Relaxed point defects in Mg2Ge3O8 (P4332)

Each is one defect in a periodic cell, named by the atoms that it adds and removes. Nearby atoms may have rearranged, and its site needn't be the most stable one. Unless it was free, the lattice is the bulk crystal's, which may come from another functional.

Mg in place of one Ge atom (Ge23Mg17O64, charge -2), relaxed in r2SCAN:
104
Lattice="8.2496 8.2496 0 8.2496 0 -8.2496 0 8.2496 -8.2496" pbc="T T T"
Mg 10.292 10.282 -14.43
Mg 14.426 14.428 -14.433
O 13.231 13.182 -13.564
Ge 7.239 9.269 -13.418
Ge 13.413 11.36 -13.417
Ge 11.338 13.404 -13.391
O 9.048 9.369 -13.26
O 11.449 11.443 -13.345
O 7.032 7.379 -13.195
Mg 12.355 16.473 -12.36
Mg 8.254 12.364 -12.347
O 13.182 11.196 -11.561
O 11.201 13.247 -11.584
O 7.28 9.163 -11.468
O 11.144 9.419 -11.517
Ge 7.226 7.198 -11.381
O 9.099 7.404 -11.303
Ge 9.316 9.267 -11.312
O 9.426 11.202 -11.349
Ge 11.34 11.326 -11.288
O 7.343 5.365 -11.181
O 5.318 7.336 -11.119
Mg 10.316 6.237 -10.342
Mg 6.19 10.316 -10.3
Mg 14.388 10.345 -10.301
Mg 10.308 14.409 -10.301
O 9.133 9.361 -9.511
O 11.314 11.483 -9.524
O 7.389 3.318 -9.42
O 7.128 7.107 -9.388
O 7.251 11.585 -9.421
Ge 9.282 3.079 -9.267
Ge 7.202 5.142 -9.29
Ge 5.138 7.207 -9.299
Ge 13.398 7.229 -9.297
Ge 7.223 13.349 -9.265
O 9.19 5.062 -9.195
Mg 9.283 11.289 -9.227
O 5.388 5.326 -9.127
O 3.319 7.076 -9.108
O 11.567 7.09 -9.111
O 5.296 9.093 -9.064
O 9.137 13.409 -9.139
O 13.537 9.121 -9.049
Mg 8.27 8.267 -8.257
Mg 4.175 12.363 -8.283
Mg 12.373 12.362 -8.255
Mg 0.021 8.241 -8.221
O 9.422 3.259 -7.448
O 7.447 5.293 -7.393
O 9.502 7.039 -7.352
O 7.419 13.581 -7.358
O 1.267 7.071 -7.309
O 5.076 7.311 -7.315
O 13.298 7.33 -7.308
O 9.43 11.574 -7.299
Ge 9.268 5.152 -7.204
Ge 3.076 7.229 -7.207
Ge 11.323 7.24 -7.226
Ge 5.168 9.291 -7.244
Ge 13.395 9.307 -7.23
Ge 9.247 13.375 -7.204
O 11.248 5.245 -7.14
O 3.035 5.28 -7.101
O 3.277 9.056 -7.082
O 11.507 9.058 -7.064
O 5.026 11.11 -7.059
O 7.036 0.893 -6.995
O 5.018 2.877 -7.031
O 7.056 9.126 -6.995
Mg 6.209 6.171 -6.16
Mg 10.293 10.32 -6.204
O 9.443 5.01 -5.389
O 5.238 1.128 -5.251
O 4.995 4.931 -5.273
O 1.215 5.117 -5.34
O 3.282 7.007 -5.317
O 11.479 6.983 -5.338
O 5.265 9.371 -5.267
Ge 7.241 9.288 -5.176
Ge 5.177 3.111 -5.144
Ge 3.088 5.193 -5.136
O 6.996 2.92 -5.014
O 3.186 3.2 -5.044
O 9.062 9.415 -4.977
O 6.996 11.174 -5.027
O 7.083 7.4 -4.921
Mg 8.248 12.404 -4.176
Mg 4.137 8.245 -4.116
O 4.926 2.938 -3.263
O 2.971 4.993 -3.303
O 2.867 1.205 -3.23
O 7.315 9.202 -3.183
Ge 3.112 3.102 -3.079
Ge 7.225 7.203 -3.093
Ge 9.296 9.266 -3.09
O 1.124 3.008 -3.001
O 7.361 5.397 -2.935
O 5.332 7.375 -2.869
O 9.12 7.451 -2.948
O 2.926 3.23 -1.255
O 0.893 1.259 -1.196
O 7.113 7.157 -1.132
O 5.381 5.373 -0.883

Mg in place of one Ge atom (Ge23Mg17O64, charge -1, atomic moments summing to 0.8 μB), relaxed in r2SCAN:
104
Lattice="8.2496 8.2496 0 8.2496 0 -8.2496 0 8.2496 -8.2496" pbc="T T T"
Mg 8.27 8.26 -16.477
Mg 10.293 10.288 -14.447
Mg 14.425 14.428 -14.42
O 13.23 13.179 -13.55
Ge 7.234 9.274 -13.427
Ge 13.417 11.358 -13.414
Ge 11.338 13.403 -13.387
O 9.049 9.369 -13.274
O 11.447 11.432 -13.336
O 7.041 7.389 -13.188
Mg 8.255 12.368 -12.359
Mg 12.354 16.474 -12.358
O 13.179 11.188 -11.551
O 11.193 13.23 -11.574
O 11.142 9.409 -11.494
Ge 7.226 7.198 -11.374
O 7.303 9.174 -11.45
Ge 9.313 9.263 -11.361
O 9.422 11.191 -11.352
O 9.107 7.415 -11.284
Ge 11.342 11.317 -11.309
O 7.346 5.372 -11.179
O 5.325 7.351 -11.116
Mg 10.322 6.226 -10.339
Mg 6.163 10.314 -10.31
Mg 14.397 10.34 -10.296
Mg 10.308 14.421 -10.305
O 9.123 9.39 -9.507
O 11.306 11.489 -9.52
O 7.389 3.32 -9.421
O 7.131 7.114 -9.388
O 7.265 11.582 -9.434
Ge 9.282 3.081 -9.27
Ge 7.208 5.143 -9.289
Ge 5.139 7.212 -9.298
Ge 13.395 7.226 -9.295
Mg 9.283 11.334 -9.27
Ge 7.221 13.372 -9.255
O 9.191 5.064 -9.195
O 5.392 5.332 -9.135
O 3.319 7.074 -9.105
O 11.567 7.086 -9.108
O 5.299 9.096 -9.059
O 13.533 9.116 -9.051
O 9.142 13.414 -9.127
Mg 4.15 4.121 -8.251
Mg 4.165 12.36 -8.28
Mg 8.262 8.244 -8.234
O 9.419 3.262 -7.45
O 7.449 5.299 -7.394
O 9.508 7.039 -7.35
O 1.265 7.088 -7.306
O 5.075 7.31 -7.314
O 13.301 7.327 -7.306
O 9.442 11.572 -7.328
O 7.422 13.557 -7.348
Ge 9.27 5.15 -7.203
Ge 3.08 7.24 -7.212
Ge 11.328 7.23 -7.219
Ge 5.168 9.294 -7.241
Ge 13.395 9.303 -7.232
Ge 9.25 13.426 -7.2
O 11.251 5.242 -7.133
O 3.01 5.262 -7.113
O 3.28 9.061 -7.084
O 11.503 9.054 -7.072
O 5.032 11.114 -7.057
O 7.034 0.896 -6.998
O 5.015 2.872 -7.033
O 7.059 9.134 -6.991
Mg 6.21 6.169 -6.161
Mg 10.302 10.297 -6.184
O 9.447 5.01 -5.387
O 1.207 5.098 -5.352
O 4.988 4.929 -5.289
O 3.273 7 -5.327
O 11.483 6.98 -5.331
O 5.262 9.369 -5.264
O 5.239 1.127 -5.249
Ge 7.235 9.281 -5.167
Ge 5.175 3.11 -5.149
O 3.182 3.201 -5.052
Ge 3.087 5.187 -5.136
O 6.995 2.918 -5.011
O 9.055 9.413 -4.978
O 6.996 11.171 -5.025
O 7.08 7.393 -4.919
Mg 8.241 12.403 -4.164
Mg 4.138 8.233 -4.116
O 4.921 2.947 -3.27
O 2.966 4.992 -3.31
O 2.864 1.206 -3.237
O 7.312 9.196 -3.181
Ge 3.106 3.101 -3.081
Ge 7.224 7.2 -3.092
Ge 9.294 9.265 -3.089
O 1.123 3.007 -3.003
O 7.371 5.386 -2.918
O 5.334 7.362 -2.866
O 9.115 7.449 -2.948
O 2.924 3.231 -1.258
O 0.895 1.262 -1.201
O 7.116 7.148 -1.122
O 5.386 5.363 -0.875

Ge in place of one O atom (Ge25Mg16O63, charge +2), loosely relaxed in r2SCAN:
104
Lattice="8.2496 8.2496 0 8.2496 0 -8.2496 0 8.2496 -8.2496" pbc="T T T"
Mg 10.334 10.314 -14.505
Mg 14.399 14.363 -14.423
Ge 7.515 9.753 -13.775
O 13.208 13.148 -13.486
Ge 9.227 7.417 -13.437
Ge 13.389 11.332 -13.379
Ge 11.334 13.416 -13.377
O 11.388 11.411 -13.296
O 7.309 7.103 -13.18
Mg 16.444 12.405 -12.38
Mg 12.377 8.238 -12.331
O 10.965 9.404 -11.589
O 11.131 13.19 -11.56
O 13.103 11.125 -11.497
Ge 7.167 7.198 -11.335
O 7.455 9.125 -11.349
Ge 11.295 11.323 -11.337
O 5.331 7.418 -11.162
O 9.179 7.37 -11.168
O 9.303 11.164 -11.207
O 7.348 5.383 -11.132
Ge 9.272 9.214 -10.981
Mg 10.323 14.474 -10.366
Mg 10.402 6.111 -10.253
Mg 6.182 10.307 -10.329
Mg 14.403 10.325 -10.28
O 11.12 11.44 -9.505
O 7.387 3.313 -9.424
O 7.121 7.146 -9.38
O 7.387 11.565 -9.39
Ge 9.278 3.089 -9.286
Ge 7.198 5.129 -9.268
Ge 5.152 7.236 -9.325
Ge 13.372 7.226 -9.283
Ge 7.164 13.398 -9.277
O 9.186 5.052 -9.172
O 5.372 5.349 -9.168
O 9.191 9.496 -9.205
Ge 9.256 11.356 -9.193
O 9.196 13.326 -9.174
O 3.32 7.078 -9.139
O 11.558 7.09 -9.07
O 5.28 9.117 -9.058
O 13.437 9.114 -9.096
Mg 4.131 12.344 -8.26
Mg 12.376 12.363 -8.314
Mg 8.219 8.189 -8.109
O 9.411 3.257 -7.453
O 7.449 5.329 -7.404
O 9.403 11.549 -7.368
O 7.448 13.559 -7.391
O 9.528 7.03 -7.31
O 1.249 7.087 -7.338
Ge 3.15 7.213 -7.286
O 5.07 7.301 -7.33
O 13.341 7.323 -7.303
Ge 13.409 9.313 -7.27
O 7.04 1.001 -7.233
Ge 9.268 5.151 -7.194
Ge 11.346 7.224 -7.181
Ge 5.157 9.309 -7.234
Ge 9.257 13.397 -7.241
O 4.97 2.886 -7.071
O 11.261 5.238 -7.105
O 2.967 5.258 -7.142
O 3.255 9.023 -7.084
O 11.551 9.038 -6.98
O 7.018 9.16 -6.967
O 4.977 11.114 -7.023
Mg 6.224 6.16 -6.159
Mg 10.286 10.26 -6.196
O 9.459 5.02 -5.378
O 1.157 5.265 -5.352
O 5.47 1.18 -5.3
O 4.971 4.951 -5.32
O 3.271 6.978 -5.345
O 11.525 6.98 -5.298
Ge 5.173 3.132 -5.197
O 5.223 9.368 -5.245
O 3.143 3.225 -5.095
O 6.99 3.239 -5.127
Ge 3.156 5.153 -5.148
Ge 7.206 9.284 -5.145
O 9.026 9.415 -4.994
O 6.96 11.173 -4.987
O 7.056 7.395 -4.917
Mg 4.177 0.082 -4.209
Mg 8.279 4.224 -4.077
O 2.872 1.216 -3.3
O 4.933 2.928 -3.32
O 2.967 4.985 -3.343
O 7.295 9.19 -3.174
Ge 3.107 3.087 -3.093
Ge 7.196 7.215 -3.099
Ge 9.301 9.271 -3.126
O 1.127 3.019 -3.031
O 7.348 5.395 -2.885
O 5.306 7.333 -2.856
O 9.086 7.456 -2.942
O 2.922 3.259 -1.28
O 0.952 1.276 -1.248
O 7.095 7.127 -1.123
O 5.359 5.326 -0.871
Mg 8.276 8.287 -0.117

Ge in place of one O atom (Ge25Mg16O63, charge +4), loosely relaxed in r2SCAN:
104
Lattice="8.2496 8.2496 0 8.2496 0 -8.2496 0 8.2496 -8.2496" pbc="T T T"
Mg 10.87 10.684 -14.965
Mg 14.375 14.369 -14.439
Ge 9.388 7.487 -13.5
O 13.186 13.167 -13.507
Ge 7.076 9.28 -13.419
Ge 13.375 11.36 -13.36
Ge 11.301 13.427 -13.378
O 11.38 11.422 -13.263
O 7.17 7.317 -13.193
Mg 16.452 12.392 -12.406
Mg 12.421 8.289 -12.315
O 11.134 13.211 -11.557
O 7.459 9.168 -11.515
O 11.047 9.405 -11.491
O 13.118 11.156 -11.49
Ge 7.16 7.147 -11.328
O 9.176 7.399 -11.309
Ge 11.311 11.347 -11.322
O 7.336 5.369 -11.178
O 5.337 7.417 -11.156
O 9.329 11.15 -11.224
Ge 9.334 9.244 -11.015
Mg 10.281 14.47 -10.383
Mg 10.378 6.156 -10.265
Mg 6.193 10.349 -10.307
Mg 14.415 10.341 -10.303
O 11.119 11.453 -9.482
O 7.363 3.323 -9.427
O 7.15 7.153 -9.419
O 7.412 11.6 -9.391
Ge 9.244 3.115 -9.301
Ge 7.192 5.124 -9.272
Ge 5.151 7.227 -9.33
Ge 13.417 7.247 -9.302
O 9.112 9.497 -9.256
Ge 7.224 13.443 -9.305
O 9.159 5.074 -9.205
O 5.374 5.357 -9.173
O 3.316 7.06 -9.171
Ge 9.264 11.364 -9.173
O 11.595 7.089 -9.102
O 5.313 9.101 -9.068
O 9.217 13.352 -9.135
O 13.57 9.128 -9.047
Mg 8.255 0.11 -8.293
Mg 12.396 12.357 -8.28
Mg 8.209 8.199 -8.104
O 9.348 3.277 -7.471
O 7.436 5.34 -7.413
O 9.529 7.028 -7.364
O 7.445 13.593 -7.388
O 1.259 7.13 -7.272
Ge 3.156 7.205 -7.346
O 5.067 7.281 -7.317
O 13.322 7.327 -7.308
Ge 13.367 9.296 -7.252
O 9.414 11.575 -7.34
Ge 9.251 5.162 -7.208
Ge 11.336 7.227 -7.218
Ge 5.172 9.299 -7.242
Ge 9.238 13.416 -7.208
O 11.245 5.204 -7.127
O 2.984 5.291 -7.079
O 3.283 8.977 -7.125
O 11.516 9.055 -7.076
O 7.059 0.878 -6.957
O 5.018 2.87 -7.011
O 7.016 9.209 -6.989
O 4.77 11.102 -7.045
Mg 6.256 6.189 -6.158
Mg 10.314 10.272 -6.187
O 9.432 5.034 -5.393
O 5.021 4.965 -5.289
O 1.098 5.415 -5.315
O 11.477 6.983 -5.34
O 3.113 7.052 -5.257
O 5.227 9.401 -5.268
O 5.225 1.1 -5.22
Ge 5.178 3.134 -5.153
Ge 7.218 9.323 -5.16
O 3.147 3.27 -5.082
Ge 3.184 5.178 -5.107
O 7.031 2.879 -4.991
O 9.031 9.477 -4.997
O 6.944 11.213 -5.048
O 7.074 7.437 -4.944
Mg 8.273 4.143 -4.133
Mg 12.274 8.231 -4.107
O 2.854 1.253 -3.263
O 4.933 2.966 -3.292
O 2.978 5.007 -3.318
O 7.306 9.228 -3.199
Ge 3.101 3.104 -3.061
Ge 7.243 7.231 -3.13
Ge 9.281 9.307 -3.119
O 1.128 3.056 -3.02
O 9.115 7.491 -2.988
O 7.424 5.404 -2.922
O 5.357 7.369 -2.867
O 0.917 1.299 -1.239
O 2.916 3.268 -1.242
O 7.159 7.155 -1.134
O 5.423 5.371 -0.926
Mg 4.187 4.206 -0.101

Ge in place of one O atom (Ge25Mg16O63, charge +6), loosely relaxed in r2SCAN:
104
Lattice="8.2496 8.2496 0 8.2496 0 -8.2496 0 8.2496 -8.2496" pbc="T T T"
Mg 10.915 10.777 -15.066
Mg 14.386 14.355 -14.472
O 13.202 13.181 -13.52
Ge 9.311 6.974 -13.37
Ge 7.015 9.399 -13.429
Ge 13.372 11.365 -13.389
Ge 11.305 13.439 -13.403
O 7.441 7.343 -13.268
O 11.382 11.454 -13.3
Mg 12.432 8.277 -12.315
Mg 16.363 12.264 -12.304
O 7.492 9.159 -11.585
O 11.05 9.437 -11.59
O 11.138 13.235 -11.576
O 9.278 7.411 -11.534
O 13.131 11.176 -11.516
Ge 11.336 11.387 -11.361
Ge 7.105 7.186 -11.328
O 9.33 11.17 -11.25
O 7.351 5.43 -11.227
O 5.313 7.45 -11.184
Ge 9.374 9.287 -11.074
Mg 10.266 14.467 -10.389
Mg 14.398 10.34 -10.314
Mg 6.185 10.359 -10.27
Mg 10.424 6.147 -10.245
O 7.345 3.368 -9.499
O 7.168 7.195 -9.464
O 11.131 11.446 -9.516
O 7.442 11.598 -9.396
Ge 9.22 3.122 -9.29
Ge 7.194 5.163 -9.29
Ge 5.092 7.245 -9.322
Ge 13.452 7.255 -9.295
O 9.119 9.451 -9.33
Ge 7.249 13.449 -9.309
O 9.152 5.093 -9.231
O 5.364 5.402 -9.2
Ge 9.284 11.33 -9.222
O 3.244 7.075 -9.121
O 11.629 7.101 -9.106
O 5.279 9.086 -9.056
O 9.248 13.353 -9.095
O 13.594 9.138 -9.044
Mg 12.393 12.375 -8.292
Mg 8.248 0.13 -8.248
Mg 8.219 8.204 -8.108
O 9.297 3.3 -7.467
O 7.428 5.387 -7.447
O 9.545 7.037 -7.397
O 9.435 11.457 -7.384
O 7.478 13.567 -7.374
Ge 3.097 7.249 -7.298
O 5.003 7.27 -7.284
O 13.354 7.353 -7.301
Ge 13.344 9.316 -7.271
Ge 9.245 5.185 -7.22
Ge 11.346 7.227 -7.234
Ge 5.164 9.289 -7.217
Ge 9.228 13.241 -7.207
O 11.248 5.194 -7.146
O 3.26 8.999 -7.05
O 11.518 9.057 -7.093
O 4.785 11.1 -7.066
O 5.014 2.887 -6.998
O 2.909 5.312 -7.037
O 1.18 7.259 -6.96
O 7.004 9.17 -6.993
O 7.081 0.945 -6.931
Mg 6.272 6.218 -6.169
Mg 10.323 10.229 -6.158
O 9.433 5.071 -5.41
O 11.482 6.989 -5.37
O 5.032 4.996 -5.29
O 1.039 5.169 -5.283
O 5.222 9.391 -5.269
O 5.211 1.089 -5.209
Ge 7.22 9.308 -5.162
O 3.174 3.245 -5.08
Ge 5.151 3.158 -5.138
Ge 3.234 5.122 -5.072
O 2.962 7.01 -5.144
O 6.933 11.191 -5.094
O 7.007 2.95 -4.975
O 9.029 9.488 -4.97
O 7.082 7.436 -4.933
Mg 8.288 4.197 -4.144
Mg 12.218 8.232 -4.121
O 4.936 2.965 -3.276
O 2.985 4.979 -3.299
O 2.852 1.246 -3.226
O 7.306 9.236 -3.193
Ge 7.256 7.243 -3.122
Ge 9.274 9.304 -3.093
O 1.15 3.046 -2.986
Ge 3.106 3.077 -3.002
O 9.121 7.496 -2.986
O 7.454 5.418 -2.904
O 5.374 7.37 -2.859
O 0.899 1.304 -1.21
O 2.915 3.261 -1.188
O 7.189 7.159 -1.108
O 5.457 5.383 -0.91
Mg 4.221 4.226 -0.109

Ge in place of one O atom (Ge25Mg16O63, charge -2), loosely relaxed in r2SCAN:
104
Lattice="8.2496 8.2496 0 8.2496 0 -8.2496 0 8.2496 -8.2496" pbc="T T T"
Mg 8.267 8.315 -16.448
Mg 10.453 10.373 -14.586
Mg 14.406 14.408 -14.487
O 13.234 13.163 -13.619
Ge 9.392 8.511 -13.457
Ge 7.227 9.221 -13.438
Ge 13.449 11.364 -13.419
Ge 11.363 13.416 -13.396
O 11.484 11.438 -13.3
O 6.671 7.272 -13.074
Mg 8.212 4.176 -12.384
Mg 4.197 8.178 -12.372
Mg 8.259 12.351 -12.391
Mg 12.345 8.309 -12.344
O 11.279 13.273 -11.582
O 13.249 11.278 -11.535
Ge 7.122 7.204 -11.308
O 7.127 9.089 -11.336
Ge 11.408 11.366 -11.285
Ge 9.398 9.171 -11.248
O 11.322 9.508 -11.208
O 9.461 11.385 -11.206
O 7.316 5.356 -11.132
O 5.206 7.232 -11.036
O 8.951 7.399 -10.676
Mg 10.308 6.134 -10.304
Mg 6.162 10.348 -10.295
Mg 14.397 10.313 -10.306
Mg 10.354 14.446 -10.341
O 11.201 11.584 -9.469
O 7.379 3.276 -9.417
O 9.185 9.595 -9.402
O 7.39 11.6 -9.438
Ge 9.267 3.075 -9.281
Ge 7.16 5.102 -9.26
O 7 7.044 -9.267
Ge 5.115 7.168 -9.252
Ge 13.368 7.232 -9.328
Ge 9.307 11.394 -9.295
Ge 7.214 13.415 -9.302
O 9.156 5.022 -9.184
O 9.179 13.349 -9.197
O 5.349 5.249 -9.102
O 11.553 7.039 -9.139
O 3.304 7.051 -9.078
O 5.325 9.095 -9.077
O 13.463 9.107 -9.104
Mg 8.298 8.206 -8.397
Mg 4.161 12.362 -8.29
Mg 4.124 4.119 -8.204
O 9.427 3.273 -7.471
O 9.42 11.555 -7.451
O 7.435 5.233 -7.356
O 1.282 7.024 -7.447
O 9.489 7.023 -7.374
O 13.257 7.29 -7.359
O 7.446 13.565 -7.406
O 5.083 7.284 -7.306
Ge 5.23 9.294 -7.28
Ge 13.349 9.3 -7.268
Ge 9.254 5.138 -7.202
Ge 11.31 7.213 -7.245
Ge 3.104 7.259 -7.216
O 3.381 9.072 -7.205
Ge 9.268 13.419 -7.206
O 6.905 0.853 -7.08
O 4.976 2.864 -7.051
O 11.245 5.229 -7.147
O 2.994 5.258 -7.099
O 11.469 9.04 -7.12
O 5.057 11.12 -7.075
O 7.107 9.113 -7.029
Mg 6.204 6.152 -6.157
Mg 10.286 10.3 -6.235
O 1.201 5.038 -5.379
O 9.472 5.008 -5.382
O 11.479 6.988 -5.356
O 5.198 1.159 -5.271
O 4.986 4.904 -5.297
O 3.38 6.971 -5.339
O 5.29 9.382 -5.27
Ge 5.183 3.085 -5.156
Ge 7.261 9.274 -5.203
O 3.164 3.188 -5.068
Ge 3.109 5.165 -5.149
O 7.029 11.173 -5.059
O 6.98 2.936 -4.996
O 9.075 9.408 -4.998
O 7.104 7.388 -4.945
O 2.886 1.183 -3.258
O 4.912 2.978 -3.255
O 2.941 4.98 -3.332
O 7.323 9.191 -3.204
Ge 3.102 3.079 -3.096
Ge 7.225 7.211 -3.122
Ge 9.316 9.254 -3.11
O 1.12 2.993 -3.021
O 9.121 7.439 -2.968
O 7.368 5.394 -2.944
O 5.334 7.356 -2.9
O 2.917 3.242 -1.273
O 0.913 1.251 -1.222
O 7.124 7.152 -1.14
O 5.391 5.338 -0.918

Ge in place of one O atom (Ge25Mg16O63, charge +3, atomic moments summing to 0.8 μB), loosely relaxed in r2SCAN:
104
Lattice="8.2496 8.2496 0 8.2496 0 -8.2496 0 8.2496 -8.2496" pbc="T T T"
Mg 10.851 10.666 -14.943
Mg 14.385 14.36 -14.432
Ge 7.381 9.55 -13.617
Ge 9.221 7.451 -13.468
O 13.191 13.155 -13.498
Ge 13.367 11.347 -13.351
Ge 11.315 13.433 -13.365
O 11.372 11.427 -13.257
O 7.286 7.133 -13.196
Mg 16.433 12.404 -12.387
Mg 12.372 8.272 -12.328
O 11 9.409 -11.508
O 13.103 11.145 -11.483
O 11.119 13.201 -11.55
O 7.438 9.132 -11.389
Ge 7.144 7.184 -11.343
O 9.187 7.39 -11.29
Ge 11.29 11.328 -11.316
O 5.315 7.406 -11.165
O 9.302 11.161 -11.204
O 7.337 5.386 -11.148
Ge 9.284 9.236 -11
Mg 10.301 14.481 -10.369
Mg 10.383 6.152 -10.269
Mg 6.19 10.321 -10.313
Mg 14.401 10.333 -10.284
O 11.112 11.452 -9.482
O 7.366 3.332 -9.433
O 7.129 7.153 -9.405
O 7.392 11.59 -9.388
Ge 9.243 3.119 -9.303
Ge 7.188 5.142 -9.273
Ge 5.136 7.226 -9.329
Ge 13.398 7.256 -9.299
Ge 7.205 13.433 -9.299
O 9.171 5.078 -9.194
O 5.365 5.353 -9.169
O 9.152 9.49 -9.224
Ge 9.252 11.354 -9.18
O 3.306 7.06 -9.133
O 11.58 7.086 -9.084
O 5.287 9.101 -9.062
O 13.483 9.133 -9.067
O 9.203 13.344 -9.147
Mg 12.385 12.357 -8.289
Mg 8.202 8.195 -8.103
O 9.351 3.281 -7.467
O 7.442 5.355 -7.412
O 9.396 11.554 -7.353
O 7.437 13.569 -7.395
O 9.536 7.041 -7.339
O 1.233 7.101 -7.272
Ge 3.147 7.186 -7.287
O 5.07 7.28 -7.312
O 13.336 7.321 -7.312
Ge 9.256 5.173 -7.205
Ge 11.349 7.231 -7.2
Ge 5.158 9.283 -7.238
Ge 13.408 9.31 -7.249
Ge 9.238 13.394 -7.213
O 7.053 0.952 -7.131
O 11.254 5.21 -7.117
O 2.968 5.263 -7.104
O 3.271 8.97 -7.113
O 4.998 2.885 -7.028
O 11.553 9.047 -6.999
O 7.006 9.207 -6.982
O 4.76 11.091 -7.035
Mg 10.306 10.273 -6.192
Mg 6.241 6.171 -6.145
O 9.449 5.057 -5.39
O 5.414 1.141 -5.259
O 4.992 4.964 -5.292
O 1.131 5.319 -5.325
O 3.165 7.011 -5.299
O 11.515 6.986 -5.32
O 5.218 9.39 -5.256
Ge 5.191 3.139 -5.165
Ge 7.208 9.316 -5.154
O 7.031 3.097 -5.054
O 3.146 3.245 -5.077
Ge 3.161 5.16 -5.116
O 9.025 9.461 -4.999
O 6.938 11.205 -5.034
O 7.069 7.431 -4.935
Mg 4.122 0.06 -4.18
Mg 8.302 4.206 -4.099
O 2.864 1.239 -3.283
O 4.936 2.944 -3.298
O 2.979 4.997 -3.316
O 7.301 9.227 -3.191
Ge 3.108 3.099 -3.071
Ge 7.219 7.24 -3.117
Ge 9.292 9.298 -3.126
O 1.129 3.048 -3.026
O 9.1 7.485 -2.964
O 7.395 5.418 -2.909
O 5.332 7.379 -2.869
O 0.935 1.303 -1.249
O 2.916 3.26 -1.246
O 7.131 7.16 -1.133
O 5.403 5.37 -0.93
Mg 0.039 0.077 -0.086
Mg 4.182 4.195 -0.095

Ge in place of one O atom (Ge25Mg16O63, charge +5, atomic moments summing to 0.7 μB), loosely relaxed in r2SCAN:
104
Lattice="8.2496 8.2496 0 8.2496 0 -8.2496 0 8.2496 -8.2496" pbc="T T T"
Mg 10.898 10.732 -15.019
Mg 14.379 14.358 -14.457
O 13.194 13.172 -13.51
Ge 9.328 7.229 -13.421
Ge 7.061 9.348 -13.428
Ge 13.373 11.361 -13.372
Ge 11.303 13.431 -13.39
O 11.381 11.436 -13.281
O 7.318 7.306 -13.232
Mg 16.415 12.337 -12.365
Mg 12.423 8.285 -12.32
O 11.131 13.219 -11.567
O 7.472 9.153 -11.548
O 11.051 9.418 -11.53
O 13.122 11.165 -11.501
O 9.229 7.393 -11.424
Ge 7.126 7.158 -11.327
Ge 11.319 11.363 -11.339
O 7.335 5.39 -11.196
O 5.321 7.426 -11.175
O 9.328 11.155 -11.239
Ge 9.354 9.262 -11.043
Mg 10.278 14.471 -10.388
Mg 10.404 6.15 -10.255
Mg 6.191 10.349 -10.292
Mg 14.408 10.341 -10.308
O 7.354 3.342 -9.452
O 11.12 11.452 -9.496
O 7.157 7.174 -9.444
O 7.426 11.599 -9.399
Ge 9.233 3.12 -9.296
Ge 7.191 5.14 -9.279
Ge 5.122 7.234 -9.327
Ge 13.432 7.254 -9.3
O 9.114 9.475 -9.291
Ge 7.231 13.446 -9.309
O 9.156 5.084 -9.219
O 5.367 5.378 -9.181
Ge 9.271 11.35 -9.19
O 3.282 7.065 -9.141
O 11.609 7.1 -9.102
O 5.294 9.091 -9.063
O 9.228 13.361 -9.119
O 13.581 9.136 -9.041
Mg 8.258 0.116 -8.28
Mg 12.394 12.362 -8.282
Mg 8.212 8.2 -8.105
O 9.325 3.291 -7.469
O 7.434 5.368 -7.43
O 9.538 7.035 -7.378
O 9.422 11.538 -7.357
O 7.45 13.571 -7.386
Ge 3.13 7.222 -7.315
O 5.038 7.278 -7.299
O 13.338 7.339 -7.305
Ge 13.361 9.304 -7.256
Ge 9.25 5.175 -7.214
Ge 11.342 7.229 -7.223
Ge 5.168 9.293 -7.23
Ge 9.23 13.358 -7.212
O 11.248 5.2 -7.137
O 2.955 5.297 -7.056
O 1.213 7.152 -7.139
O 3.267 8.984 -7.088
O 11.522 9.057 -7.07
O 4.774 11.099 -7.057
O 5.021 2.877 -7
O 7.01 9.195 -6.993
O 7.08 0.904 -6.947
Mg 6.265 6.201 -6.16
Mg 10.314 10.258 -6.178
O 9.434 5.055 -5.402
O 11.482 6.984 -5.352
O 5.025 4.981 -5.287
O 1.069 5.327 -5.292
O 5.225 9.397 -5.27
O 5.235 1.09 -5.214
O 3.034 7.036 -5.208
Ge 7.22 9.318 -5.162
Ge 5.167 3.147 -5.143
O 3.159 3.257 -5.079
Ge 3.206 5.149 -5.091
O 6.938 11.203 -5.067
O 7.025 2.919 -4.982
O 9.031 9.482 -4.986
O 7.078 7.439 -4.939
Mg 8.287 4.175 -4.135
Mg 12.248 8.239 -4.12
O 4.935 2.961 -3.285
O 2.986 4.994 -3.309
O 2.852 1.25 -3.246
O 7.306 9.233 -3.197
Ge 7.247 7.24 -3.126
Ge 9.278 9.307 -3.108
O 1.137 3.054 -3.005
Ge 3.103 3.092 -3.035
O 9.116 7.496 -2.982
O 7.434 5.414 -2.915
O 5.363 7.377 -2.864
O 0.911 1.304 -1.227
O 2.916 3.265 -1.218
O 7.168 7.159 -1.122
O 5.434 5.378 -0.928
Mg 4.205 4.216 -0.107
